Relaxed structures from a DFT study of one CO2 molecule in amorphous SiBCN with 8% H (modelled as Si28B24N54C8H10)

They can include metastable forms, forms that only their symmetry keeps from distorting, and reference structures, such as a clean host or a free molecule. Many lattices were held, and may come from another functional. Learned potentials proposed many of the starting structures, and made any amorphous part.

A cell of the film with one added CO2 (24 B, 9 C, 10 H, 54 N, 2 O and 28 Si atoms), relaxed in r2SCAN+rVV10:
127
Lattice="10.8446 0.0363 -0.2325 0.0377 11.1321 0.0623 -0.2344 0.0622 10.9848" pbc="T T T"
N 6.256 0.464 0.062
N 4.566 4.1 0.096
H 8.772 0.974 0.182
N 8.028 6.846 0.162
B 2.199 7.249 0.253
N 4.082 1.288 0.38
Si 3.382 2.846 0.364
C 7.325 4.061 0.546
N 3.619 7.682 0.496
N 8.381 1.834 0.557
O 10.594 4.309 0.696
H 0.196 7.742 0.71
B 5.796 4.579 0.848
N 1.151 8.047 0.896
C 1.321 11.087 1.023
B 6.233 9.028 1.291
Si 5.251 0.381 1.446
N 5.748 5.743 1.736
Si 7.275 6.699 1.676
N 5.09 9.809 1.747
Si 1.213 9.459 1.929
N 2.619 2.634 1.988
B 8.064 4.271 1.999
C 0.122 4.62 1.978
Si 1.594 1.266 2.112
Si 3.939 8.519 2.074
Si 7.776 1.652 2.17
N 6.979 8.287 2.28
N 8.603 0.251 2.587
N 6.114 1.196 2.647
N 8.235 5.618 2.554
N 2.664 9.329 2.82
N 8.379 3.152 2.892
O 0.505 4.955 3.033
H 2.702 5.226 2.962
H 8.048 10.619 2.963
N -0.013 9.646 3.107
Si 10.136 0.094 3.243
Si 4.895 5.744 3.233
N 0.363 1.46 3.289
N 3.535 4.743 3.291
N 4.399 7.383 3.35
Si 3.287 3.089 3.587
B 6.729 8.336 3.715
Si 5.362 0.897 4.221
Si 7.676 5.767 4.159
B 2.817 9.961 4.173
C 3.628 0.119 4.443
N 6.058 5.112 4.42
B 0.656 2.314 4.454
N 4.72 2.567 4.471
N 7.424 7.401 4.525
N 5.718 9.043 4.513
Si 8.773 3.317 4.611
B 4.646 8.098 4.614
N 2.049 2.623 4.732
Si 0.078 9.236 4.834
N 8.912 5.012 5.023
H 10.443 6.987 4.964
C 10.017 10.86 5.06
N 10.412 2.723 5.215
N 10.109 7.909 5.227
N 7.308 2.813 5.34
Si 5.79 3.658 5.317
C 1.832 9.107 5.287
N 6.733 11.117 5.288
H 7.008 7.426 5.456
B 6.098 9.851 5.633
Si 2.785 1.303 5.732
H 2.639 4.059 5.678
N 3.971 7.888 5.848
Si 8.414 10.839 5.858
B 2.521 7.868 6.004
H 7.366 2.159 6.108
N 2.904 4.883 6.223
B 9.106 7.957 6.231
N 1.404 0.373 6.304
Si 10.569 0.973 6.341
B 8.94 5.324 6.424
B 2.037 10.164 6.395
N 8.487 9.233 6.615
B 1.857 5.582 6.935
N 8.754 6.67 6.938
N 8.853 0.913 6.982
Si 10.693 3.567 6.976
N 5.104 3.81 6.953
N 5.907 9.393 7.052
N 9.115 4.117 7.248
B 3.907 4.631 7.225
N 2.135 7.004 7.181
Si 4.355 8.777 7.293
N 3.117 9.976 7.329
H 5.713 0.613 7.544
C 3.41 1.806 7.514
B 4.914 2.447 7.479
N 6.057 1.567 7.649
N 0.903 4.797 7.763
N 0.305 2.089 7.896
Si 7.434 9.298 7.918
Si 7.705 1.294 8.237
B 3.197 6.773 8.204
Si 3.299 0.121 8.324
B 8.195 6.642 8.259
B 8.369 4.036 8.479
Si 1.833 2.07 8.656
C 3.499 5.266 8.671
N 4.054 7.84 8.685
N 7.977 5.356 8.93
N 7.723 7.89 8.875
N 7.514 10.733 8.927
N 8.013 2.79 9.2
Si 1.855 4.837 9.316
N 1.92 0.445 9.357
N 4.639 10.977 9.377
B 4.419 5.069 9.924
N 1.99 3.201 9.998
Si 6.183 10.444 9.96
N 5.486 6.044 10.069
Si 4.708 7.623 10.265
B 7.329 7.932 10.257
B 4.735 0.771 10.399
Si 7.124 5.542 10.362
N 1.455 6.141 10.446
H 0.434 6.175 10.512
B 1.544 0.189 10.623
B 7.71 2.899 10.671
C 6.131 8.794 10.723

A cell of the film with one added CO2 (24 B, 9 C, 10 H, 54 N, 2 O and 28 Si atoms), relaxed in r2SCAN+rVV10:
127
Lattice="10.8446 0.0363 -0.2325 0.0377 11.1321 0.0623 -0.2344 0.0622 10.9848" pbc="T T T"
N 6.149 0.539 0.001
N 4.603 4.039 0.101
N 8.018 6.869 0.139
H 8.751 0.967 0.153
N 3.853 1.144 0.248
B 2.185 7.234 0.255
Si 3.34 2.868 0.409
N 8.334 1.821 0.515
C 7.361 4.08 0.524
N 3.617 7.663 0.489
H 0.201 7.709 0.782
B 5.828 4.553 0.854
N 1.156 8.051 0.881
C 1.748 11.079 1.19
B 6.222 9.026 1.273
Si 5.213 0.337 1.41
N 5.765 5.717 1.736
Si 7.284 6.705 1.663
N 5.058 9.792 1.725
Si 1.264 9.48 1.9
B 8.111 4.291 1.98
Si 7.77 1.67 2.142
N 2.806 2.576 2.075
Si 3.934 8.468 2.073
N 6.967 8.294 2.264
Si 2.027 1.051 2.506
N 8.258 5.637 2.539
N 8.627 0.297 2.573
N 6.07 1.201 2.583
N 8.386 3.161 2.871
N 2.644 9.157 2.895
H 8.113 10.619 2.905
H 2.714 5.277 2.959
N 0.012 9.684 3.069
Si 10.184 0.141 3.209
Si 4.928 5.736 3.239
N 0.498 1.417 3.342
N 3.529 4.805 3.347
N 4.463 7.369 3.34
Si 3.326 3.153 3.626
B 6.687 8.337 3.698
Si 7.691 5.774 4.144
Si 5.328 0.924 4.17
B 2.751 9.879 4.169
C 3.445 0.198 4.257
N 6.083 5.098 4.423
B 0.679 2.323 4.452
N 4.744 2.577 4.492
N 7.38 7.403 4.509
N 5.679 9.061 4.5
Si 8.793 3.329 4.594
B 4.628 8.093 4.608
N 2.058 2.7 4.758
Si 0.039 9.255 4.795
H 10.411 7.008 4.937
N 8.94 5.029 5.001
C 9.982 10.877 5.027
N 10.415 2.717 5.219
N 10.058 7.929 5.176
N 7.336 2.83 5.342
Si 5.816 3.66 5.346
C 1.78 9.099 5.305
N 6.661 11.152 5.256
H 6.96 7.415 5.439
B 6.063 9.871 5.614
Si 2.729 1.348 5.743
H 2.63 4.065 5.71
N 3.932 7.896 5.832
Si 8.376 10.858 5.814
B 2.482 7.864 6.018
H 7.419 2.143 6.077
N 2.899 4.893 6.249
B 9.067 7.978 6.19
N 1.368 0.387 6.297
Si 10.535 0.984 6.321
B 8.951 5.341 6.405
B 1.986 10.173 6.391
N 8.427 9.25 6.564
N 8.739 6.69 6.911
N 8.812 0.92 6.953
Si 10.692 3.557 6.995
N 5.1 3.823 6.969
B 1.846 5.579 6.959
N 5.87 9.41 7.027
N 9.117 4.14 7.236
B 3.901 4.641 7.247
N 2.121 7.003 7.2
Si 4.319 8.794 7.278
N 3.095 9.998 7.285
H 5.68 0.621 7.536
C 3.382 1.814 7.496
B 4.884 2.452 7.471
N 6.026 1.574 7.639
N 0.895 4.79 7.781
N 0.273 2.072 7.925
Si 7.393 9.316 7.883
Si 7.675 1.313 8.21
B 8.18 6.664 8.232
B 3.186 6.776 8.216
Si 3.241 0.128 8.312
B 8.354 4.058 8.453
O 0.161 9.268 8.643
Si 1.787 2.024 8.736
C 3.485 5.269 8.7
N 4.046 7.852 8.673
N 7.709 7.915 8.849
N 7.96 5.379 8.903
N 7.48 10.753 8.894
N 7.997 2.808 9.169
Si 1.839 4.831 9.337
N 4.62 10.929 9.311
C 10.503 9.747 9.369
N 1.986 0.459 9.464
B 4.42 5.054 9.939
Si 6.164 10.471 9.933
N 1.96 3.217 10.041
N 5.473 6.045 10.075
B 7.324 7.959 10.237
B 4.646 0.73 10.309
Si 7.119 5.561 10.343
Si 4.698 7.63 10.252
O 9.963 10.161 10.319
N 1.438 6.102 10.492
B 7.705 2.909 10.638
H 0.425 6.089 10.638
C 6.128 8.822 10.708
B 2.216 0.428 10.912

A cell of the film with one added CO2 (24 B, 9 C, 10 H, 54 N, 2 O and 28 Si atoms), relaxed in r2SCAN+rVV10:
127
Lattice="10.8446 0.0363 -0.2325 0.0377 11.1321 0.0623 -0.2344 0.0622 10.9848" pbc="T T T"
N 6.269 0.475 0.06
N 4.584 4.093 0.096
N 8.027 6.859 0.135
H 8.779 0.978 0.171
B 2.229 7.21 0.318
N 4.092 1.29 0.385
Si 3.392 2.846 0.368
N 8.399 1.843 0.547
C 7.35 4.073 0.534
N 3.636 7.698 0.511
B 5.814 4.579 0.849
H 0.228 7.675 0.794
N 1.177 8.018 0.94
C 1.32 11.078 1.02
B 6.242 9.04 1.289
Si 5.264 0.395 1.447
N 5.763 5.745 1.732
Si 7.291 6.708 1.661
N 5.104 9.825 1.755
Si 1.223 9.454 1.945
N 2.619 2.627 1.985
B 8.104 4.284 1.985
Si 1.577 1.274 2.098
Si 3.953 8.539 2.085
Si 7.787 1.664 2.161
N 6.987 8.293 2.272
N 8.254 5.631 2.538
N 8.606 0.256 2.58
N 6.122 1.219 2.643
H 2.745 5.178 2.765
N 2.678 9.348 2.833
N 8.393 3.16 2.881
H 8.043 10.632 2.96
N -0.012 9.639 3.112
Si 10.136 0.089 3.244
Si 4.897 5.748 3.22
N 0.366 1.45 3.292
N 3.529 4.746 3.253
N 4.403 7.387 3.349
Si 3.284 3.093 3.576
B 6.726 8.337 3.706
Si 7.679 5.765 4.138
Si 5.365 0.915 4.216
B 2.823 9.978 4.186
N 6.056 5.116 4.409
C 3.639 0.13 4.457
B 0.657 2.311 4.453
N 4.715 2.582 4.47
N 7.417 7.397 4.513
N 5.716 9.039 4.511
Si 8.779 3.318 4.597
B 4.641 8.097 4.618
N 2.047 2.639 4.723
Si 0.073 9.239 4.843
N 8.92 5.012 5.001
H 10.429 6.988 4.975
C 10.011 10.859 5.062
N 10.413 2.722 5.215
N 10.1 7.912 5.241
N 7.309 2.824 5.33
Si 5.79 3.667 5.314
C 1.826 9.118 5.297
N 6.729 11.129 5.267
H 6.978 7.405 5.434
B 6.079 9.871 5.617
Si 2.788 1.317 5.726
H 2.629 4.08 5.676
Si 8.403 10.844 5.846
N 3.959 7.89 5.853
B 2.511 7.879 6.012
H 7.37 2.164 6.093
N 2.891 4.897 6.234
B 9.042 7.949 6.19
N 1.404 0.395 6.289
Si 10.567 0.974 6.343
B 8.917 5.321 6.402
B 2.027 10.184 6.4
N 8.441 9.229 6.589
N 8.677 6.664 6.895
N 8.844 0.916 6.97
Si 10.69 3.572 6.987
N 5.101 3.826 6.951
B 1.847 5.588 6.961
N 5.869 9.438 7.037
N 9.108 4.125 7.237
B 3.901 4.643 7.228
N 2.121 7.018 7.201
Si 4.334 8.795 7.293
N 3.105 9.993 7.335
H 5.708 0.623 7.525
C 3.409 1.822 7.509
B 4.912 2.46 7.472
N 6.055 1.577 7.636
N 0.901 4.8 7.792
N 0.299 2.09 7.905
Si 7.385 9.304 7.892
Si 7.7 1.297 8.225
B 8.12 6.639 8.217
B 3.197 6.783 8.216
Si 3.308 0.139 8.324
O 0.289 9.605 8.382
B 8.348 4.041 8.459
Si 1.835 2.078 8.655
C 3.494 5.277 8.681
N 4.048 7.855 8.691
N 7.63 7.881 8.832
C -0.031 8.568 8.815
N 7.931 5.356 8.897
N 7.512 10.731 8.913
O 10.461 7.593 9.041
N 8.011 2.792 9.187
N 1.952 0.473 9.374
Si 1.865 4.83 9.352
N 4.649 10.993 9.374
B 4.42 5.077 9.933
N 1.994 3.196 10.006
Si 6.189 10.455 9.959
N 5.477 6.057 10.075
B 7.304 7.936 10.232
Si 7.117 5.551 10.347
Si 4.708 7.638 10.271
B 4.744 0.78 10.4
B 1.559 0.199 10.629
N 1.519 6.032 10.602
B 7.721 2.906 10.66
C 6.128 8.809 10.723
H 0.518 5.974 10.804

A cell of the film with one added CO2 (24 B, 9 C, 10 H, 54 N, 2 O and 28 Si atoms), relaxed in r2SCAN+rVV10:
127
Lattice="10.8446 0.0363 -0.2325 0.0377 11.1321 0.0623 -0.2344 0.0622 10.9848" pbc="T T T"
O 9.499 9.584 0.044
N 6.251 0.449 0.101
N 4.557 4.086 0.141
H 8.74 0.954 0.226
N 8.007 6.836 0.188
B 2.181 7.21 0.332
N 4.078 1.281 0.419
Si 3.37 2.836 0.412
N 3.597 7.674 0.54
N 8.367 1.824 0.594
C 7.325 4.055 0.58
B 5.791 4.564 0.892
H 0.203 7.595 0.969
N 1.144 7.987 1.012
C 1.355 11.052 1.082
B 6.216 9.018 1.323
Si 5.243 0.372 1.485
Si 7.269 6.691 1.709
N 5.741 5.729 1.775
N 5.074 9.801 1.785
N 2.616 2.61 2.036
B 8.081 4.269 2.033
Si 1.211 9.431 2.005
Si 3.928 8.51 2.122
Si 1.599 1.24 2.175
Si 7.765 1.648 2.212
N 6.964 8.279 2.312
N 8.594 0.253 2.639
N 8.232 5.615 2.588
N 6.099 1.192 2.686
H 2.722 5.17 2.837
N 8.373 3.146 2.929
N 2.662 9.313 2.891
H 8.047 10.59 2.944
N -0.023 9.635 3.165
Si 10.123 0.082 3.294
N 0.358 1.436 3.339
N 3.513 4.732 3.308
Si 4.882 5.731 3.268
N 4.391 7.368 3.389
Si 3.273 3.078 3.626
B 6.709 8.325 3.747
Si 7.664 5.757 4.189
B 2.805 9.955 4.235
Si 5.346 0.895 4.262
C 3.611 0.117 4.496
B 0.642 2.299 4.497
N 4.704 2.564 4.517
N 6.042 5.102 4.457
N 5.698 9.029 4.55
Si 8.762 3.31 4.645
N 7.405 7.39 4.555
B 4.626 8.083 4.655
N 2.032 2.622 4.772
Si 0.06 9.232 4.89
H 10.438 6.981 5.033
N 8.903 5.005 5.055
C 9.997 10.85 5.111
N 10.397 2.713 5.258
N 10.091 7.903 5.277
C 1.81 9.103 5.344
N 6.705 11.115 5.323
N 7.295 2.811 5.378
Si 5.776 3.653 5.362
H 6.988 7.413 5.485
H 2.62 4.049 5.724
B 6.068 9.848 5.664
Si 2.765 1.301 5.779
N 3.943 7.878 5.887
Si 8.386 10.831 5.89
H 7.357 2.147 6.137
B 2.495 7.859 6.051
N 2.881 4.875 6.268
B 9.074 7.949 6.264
N 1.384 0.372 6.351
Si 10.546 0.96 6.391
B 8.921 5.315 6.458
B 2.009 10.161 6.451
N 8.435 9.22 6.63
N 8.825 0.905 7.016
Si 10.672 3.552 7.022
N 5.085 3.812 6.997
B 1.834 5.569 6.985
N 8.724 6.66 6.97
N 5.863 9.395 7.083
N 2.109 6.993 7.227
N 9.094 4.11 7.284
B 3.884 4.628 7.271
Si 4.319 8.771 7.333
N 3.089 9.972 7.382
B 4.889 2.448 7.517
H 5.685 0.611 7.571
C 3.387 1.808 7.556
N 6.03 1.565 7.678
N 0.882 4.781 7.814
Si 7.384 9.285 7.933
N 0.278 2.075 7.951
Si 7.673 1.288 8.264
B 8.16 6.633 8.288
B 3.17 6.765 8.25
Si 3.286 0.122 8.368
B 8.34 4.027 8.509
Si 1.812 2.063 8.705
C 3.47 5.259 8.722
N 4.029 7.831 8.725
N 7.686 7.883 8.9
N 7.481 10.723 8.941
N 7.944 5.346 8.958
O 10.519 9.593 9.054
N 7.988 2.779 9.232
N 1.928 0.454 9.417
Si 1.831 4.824 9.373
N 4.63 10.977 9.414
B 4.398 5.06 9.971
C 9.89 9.629 10.037
Si 6.165 10.432 9.996
N 1.967 3.191 10.051
N 5.461 6.036 10.107
Si 4.683 7.615 10.304
B 7.299 7.923 10.289
B 4.73 0.765 10.437
Si 7.098 5.534 10.394
N 1.432 6.092 10.54
B 1.585 0.183 10.69
B 7.695 2.888 10.706
H 0.416 6.089 10.67
C 6.104 8.782 10.757

A cell of the film with one added CO2 (24 B, 9 C, 10 H, 54 N, 2 O and 28 Si atoms), relaxed in r2SCAN+rVV10:
127
Lattice="10.8446 0.0363 -0.2325 0.0377 11.1321 0.0623 -0.2344 0.0622 10.9848" pbc="T T T"
N 6.254 0.481 0.05
N 4.549 4.079 0.065
H 0.413 8.25 0.137
H 8.791 0.951 0.185
N 7.953 6.801 0.151
B 2.255 7.322 0.208
Si 3.364 2.846 0.348
N 4.072 1.291 0.376
C 7.301 4.027 0.534
N 3.678 7.665 0.5
N 8.404 1.815 0.559
O 9.309 9.212 0.625
N 1.266 8.289 0.689
B 5.764 4.533 0.839
C 1.216 0.088 0.917
B 6.233 9.02 1.265
Si 5.253 0.391 1.438
C 9.572 8.378 1.41
N 5.677 5.691 1.726
Si 7.187 6.637 1.658
N 5.114 9.819 1.734
Si 1.291 9.603 1.871
Si 1.472 1.405 2.044
N 2.599 2.671 1.972
B 8.038 4.244 1.997
O 9.855 7.5 2.123
Si 3.968 8.53 2.062
Si 7.774 1.645 2.168
N 6.927 8.233 2.257
N 8.582 0.25 2.635
N 6.105 1.21 2.642
N 8.134 5.571 2.553
H 2.69 5.181 2.8
N 2.704 9.381 2.78
N 8.364 3.135 2.892
N 0.101 9.779 3.11
Si 4.848 5.741 3.235
H 8.011 10.708 3.155
Si 10.138 0.156 3.258
N 0.312 1.548 3.276
N 3.473 4.758 3.297
N 4.387 7.391 3.345
Si 3.267 3.097 3.583
B 6.713 8.323 3.698
Si 5.357 0.914 4.218
Si 7.636 5.77 4.159
B 2.845 9.983 4.166
N 6.009 5.137 4.436
C 3.651 0.126 4.465
B 0.636 2.362 4.458
N 4.703 2.587 4.465
N 7.431 7.412 4.512
N 5.718 9.049 4.497
Si 8.751 3.328 4.601
B 4.647 8.102 4.609
N 2.036 2.627 4.73
Si 0.114 9.278 4.82
H 10.424 7.028 4.896
N 8.889 5.024 5.008
C 10.028 10.883 5.064
N 10.402 2.767 5.213
N 10.119 7.949 5.199
N 7.285 2.83 5.341
Si 5.766 3.676 5.322
C 1.862 9.114 5.269
N 6.75 11.116 5.279
H 7.043 7.462 5.454
B 6.108 9.853 5.621
Si 2.79 1.308 5.724
H 2.616 4.064 5.675
N 3.983 7.882 5.847
Si 8.425 10.848 5.864
B 2.533 7.874 5.995
H 7.341 2.188 6.119
N 2.879 4.885 6.225
B 9.128 7.975 6.22
N 1.415 0.373 6.306
Si 10.582 0.977 6.35
B 8.934 5.333 6.41
B 2.058 10.167 6.386
N 8.509 9.245 6.62
B 1.838 5.595 6.937
N 8.775 6.681 6.929
N 8.862 0.924 6.983
Si 10.681 3.583 6.962
N 5.087 3.824 6.96
N 5.923 9.386 7.04
N 9.099 4.12 7.232
B 3.881 4.636 7.227
N 2.129 7.018 7.172
Si 4.367 8.777 7.286
N 3.128 9.977 7.327
H 5.714 0.623 7.527
C 3.412 1.818 7.509
B 4.911 2.457 7.477
N 6.058 1.577 7.639
N 0.877 4.821 7.766
N 0.312 2.108 7.876
Si 7.446 9.299 7.917
Si 7.706 1.296 8.232
B 3.188 6.783 8.196
Si 3.302 0.13 8.313
B 8.205 6.643 8.251
B 8.363 4.033 8.467
Si 1.838 2.093 8.635
C 3.466 5.276 8.669
N 4.054 7.842 8.677
N 7.973 5.351 8.917
N 7.736 7.886 8.872
N 7.511 10.741 8.915
N 8.019 2.784 9.195
N 1.915 0.461 9.329
Si 1.823 4.866 9.326
N 4.636 10.987 9.372
B 4.394 5.065 9.907
N 1.957 3.216 9.994
N 5.468 6.025 10.04
Si 6.184 10.454 9.952
Si 4.725 7.615 10.247
B 7.317 7.916 10.247
Si 7.09 5.505 10.337
B 4.729 0.781 10.393
N 1.459 6.173 10.482
B 1.518 0.257 10.592
B 7.71 2.874 10.669
H 0.452 6.18 10.672
C 6.132 8.796 10.699

A cell of the film with one added CO2 (24 B, 9 C, 10 H, 54 N, 2 O and 28 Si atoms), relaxed in r2SCAN+rVV10:
127
Lattice="11.104 -0.0794 -0.009 -0.0814 11.1302 0.3757 -0.0096 0.3697 10.8631" pbc="T T T"
Si 5.938 3.83 0.314
N 5.603 5.484 0.291
N 10.892 7.178 0.253
C 2.478 7.535 0.474
N 3.839 10.142 0.506
N 9.082 8.939 0.556
B 8.114 7.818 0.716
N 10.79 3.327 0.757
N 2.276 4.777 0.79
H 5.463 5.827 1.25
N 10.944 10.302 1.17
B 2.199 6.141 1.261
Si 5.73 8.334 1.255
B 9.467 10.136 1.295
C 2.134 1.723 1.384
Si 3.917 2.249 1.397
Si 1.321 3.411 1.444
B 4.813 10.803 1.417
Si 2.926 9.004 1.594
N 8.948 0.019 1.777
Si 10.683 6.449 1.805
N 7.147 7.489 1.796
N 4.609 0.786 1.87
N 6.111 3.345 1.92
B 9.957 3.629 1.926
C 6.004 10.002 1.907
N 9.553 5.004 2.168
N 1.257 6.347 2.385
B 0.469 9.937 2.378
C 4.306 8.197 2.486
N 1.914 10.013 2.622
B 5.053 4.196 2.72
Si 2.074 0.536 2.839
N 3.891 3.357 2.773
N 9.908 7.486 2.826
Si 7.354 10.72 2.872
B 6.964 2.803 2.96
N 9.906 2.624 3.101
B 5.03 9.425 3.099
B 8.459 5.065 3.207
N 5.237 5.46 3.165
Si 10.024 0.099 3.269
B 0.175 2.315 3.334
N 1.149 3.389 3.261
B 9.569 8.769 3.364
N 0.461 0.96 3.471
N 10.643 9.668 3.499
Si 4.906 0.67 3.599
C 6.757 1.223 3.579
N 7.807 3.816 3.589
Si 7.311 7.45 3.588
Si 4.445 6.808 3.712
B 1.49 6.555 3.793
C 8.125 9.066 3.872
Si 2.758 2.941 3.968
B 9.83 6.597 3.973
N 3.186 1.203 4.078
N 8.423 6.175 4.166
N 4.884 10.087 4.394
N 2.831 6.548 4.512
N 8.912 0.1 4.615
Si 9.112 3.131 4.566
C 0.148 6.369 4.635
N 5.854 7.537 4.554
B 7.821 1.119 4.729
H 5.978 4.064 4.995
B 8.089 9.946 5.114
Si 0.635 4.575 5.161
N 2.322 3.888 5.341
Si 5.631 8.934 5.527
N 8.148 2.184 5.645
N 10.245 3.814 5.671
N 5.96 3.572 5.896
Si 2.873 5.433 5.858
H 0.771 9.2 6.148
N 7.073 9.716 6.099
B 7.337 3.191 6.308
Si 0.143 6.93 6.447
N 4.346 5.371 6.676
O 11.015 0.431 6.788
N 1.217 5.539 6.769
B 5.083 4.075 6.882
H 8.916 6.7 6.873
N 4.785 8.279 6.858
N 0.711 8.53 6.917
H 7.07 10.211 6.986
C 9.932 0.224 7.181
Si 9.662 4.498 7.222
N 9.783 6.24 7.155
N 7.998 4.005 7.361
H 4.124 8.877 7.358
Si 4.889 6.726 7.628
H 4.596 1.014 7.851
O 8.796 11.126 8.006
B 1.054 4.838 8.098
N 5.358 3.527 8.22
N 10.891 4.111 8.456
Si 6.795 4.482 8.545
N 6.326 6.2 8.471
Si 1.179 8.952 8.562
N 4.285 1.246 8.796
N 2.272 5.083 8.823
B 2.443 6.507 8.863
N 3.727 7.049 8.852
N 2.819 9.642 9.001
N 1.252 7.322 9.143
B 4.675 2.602 9.167
H 8.526 7.542 9.594
N -0.068 9.688 9.624
N 10.388 1.491 9.729
N 1.793 0.657 9.935
H 9.38 1.417 9.875
Si 11.022 3.11 9.924
Si 3.181 11.103 9.88
Si 3.722 8.363 9.963
N 1.613 3.054 10.084
N 7.285 3.971 10.11
Si 6.33 6.929 10.073
Si 2.813 4.281 10.209
N 7.967 7.334 10.421
N 5.407 8.398 10.41
Si 0.148 11.241 10.419
H 8.097 4.464 10.495
C 4.377 3.311 10.577
B 1.126 7.587 10.561
B 10.302 8.803 10.682
B 1.891 1.822 10.779

A cell of the film with one added CO2 (24 B, 9 C, 10 H, 54 N, 2 O and 28 Si atoms), relaxed in r2SCAN+rVV10:
127
Lattice="11.104 -0.0794 -0.009 -0.0814 11.1302 0.3757 -0.0096 0.3697 10.8631" pbc="T T T"
Si 5.933 3.824 0.32
N 5.589 5.479 0.292
N 10.893 7.17 0.261
C 2.479 7.528 0.482
N 3.834 10.144 0.526
N 9.084 8.938 0.563
N 10.747 3.288 0.748
B 8.115 7.817 0.728
N 2.248 4.775 0.781
H 5.447 5.827 1.248
N 10.944 10.324 1.152
B 2.194 6.135 1.269
Si 5.73 8.336 1.265
B 9.468 10.147 1.29
C 2.127 1.693 1.377
Si 3.897 2.236 1.379
Si 1.295 3.379 1.393
B 4.815 10.804 1.43
Si 2.924 8.998 1.605
N 8.947 0.026 1.777
Si 10.687 6.443 1.815
N 7.146 7.49 1.807
N 4.617 0.794 1.874
N 6.135 3.366 1.927
B 9.942 3.61 1.932
C 6.007 10.004 1.918
N 9.563 4.992 2.185
N 1.262 6.351 2.397
B 0.465 9.949 2.362
C 4.308 8.203 2.496
N 1.909 10.01 2.624
N 3.889 3.367 2.724
B 5.056 4.202 2.713
Si 2.073 0.531 2.849
N 9.904 7.486 2.826
Si 7.36 10.723 2.881
B 6.973 2.809 2.97
N 9.897 2.6 3.108
B 5.033 9.431 3.11
N 1.138 3.38 3.208
B 8.469 5.062 3.225
N 5.221 5.458 3.192
Si 10.023 0.11 3.273
B 0.176 2.311 3.327
B 9.57 8.773 3.36
N 0.469 0.957 3.497
N 10.639 9.677 3.479
Si 4.912 0.684 3.604
C 6.764 1.227 3.586
N 7.816 3.816 3.613
Si 7.316 7.457 3.599
Si 4.446 6.822 3.725
B 1.492 6.581 3.802
Si 2.749 2.974 3.911
C 8.131 9.072 3.885
B 9.829 6.607 3.978
N 3.186 1.23 4.077
N 8.425 6.179 4.175
N 4.888 10.099 4.406
N 2.83 6.606 4.528
N 8.923 0.107 4.624
Si 9.115 3.113 4.581
C 0.144 6.38 4.639
N 5.858 7.549 4.564
B 7.825 1.116 4.742
H 5.966 4.071 4.994
B 8.108 9.955 5.13
N 2.326 3.957 5.249
Si 0.63 4.599 5.161
Si 5.641 8.946 5.54
N 8.139 2.177 5.664
N 10.255 3.801 5.676
Si 2.876 5.461 5.845
N 5.948 3.574 5.893
N 7.089 9.727 6.117
H 0.747 9.169 6.154
B 7.324 3.192 6.307
Si 0.135 6.917 6.452
N 4.34 5.377 6.676
N 1.208 5.519 6.764
B 5.072 4.076 6.879
H 8.908 6.69 6.851
N 4.797 8.288 6.873
N 0.724 8.491 6.915
C 1.32 1.169 7.019
H 7.068 10.236 6.996
O 1.752 2.225 7.237
Si 9.651 4.495 7.223
N 9.77 6.233 7.15
O 0.812 11.231 7.169
N 7.986 4.006 7.36
H 4.124 8.879 7.367
Si 4.888 6.728 7.632
H 4.633 0.987 7.877
B 1.042 4.83 8.098
N 5.348 3.524 8.217
N 10.871 4.121 8.465
Si 6.785 4.482 8.545
N 6.322 6.2 8.478
Si 1.17 8.946 8.553
N 4.304 1.228 8.814
N 2.264 5.071 8.817
B 2.437 6.497 8.864
N 3.723 7.038 8.856
N 2.822 9.63 9.013
N 1.251 7.316 9.149
B 4.673 2.597 9.168
H 9.379 1.389 9.584
N 10.395 1.474 9.626
H 8.528 7.525 9.608
N 11.022 9.591 9.609
N 1.787 0.654 9.903
Si 10.989 3.101 9.912
Si 3.188 11.087 9.897
Si 3.717 8.349 9.968
N 1.581 3.062 10.123
N 7.271 3.963 10.107
Si 6.325 6.926 10.082
Si 2.801 4.282 10.209
N 7.963 7.33 10.434
N 5.402 8.396 10.42
Si 0.133 11.228 10.385
H 8.092 4.438 10.494
C 4.366 3.307 10.574
B 1.126 7.58 10.567
B 10.301 8.793 10.685
B 1.879 1.805 10.771
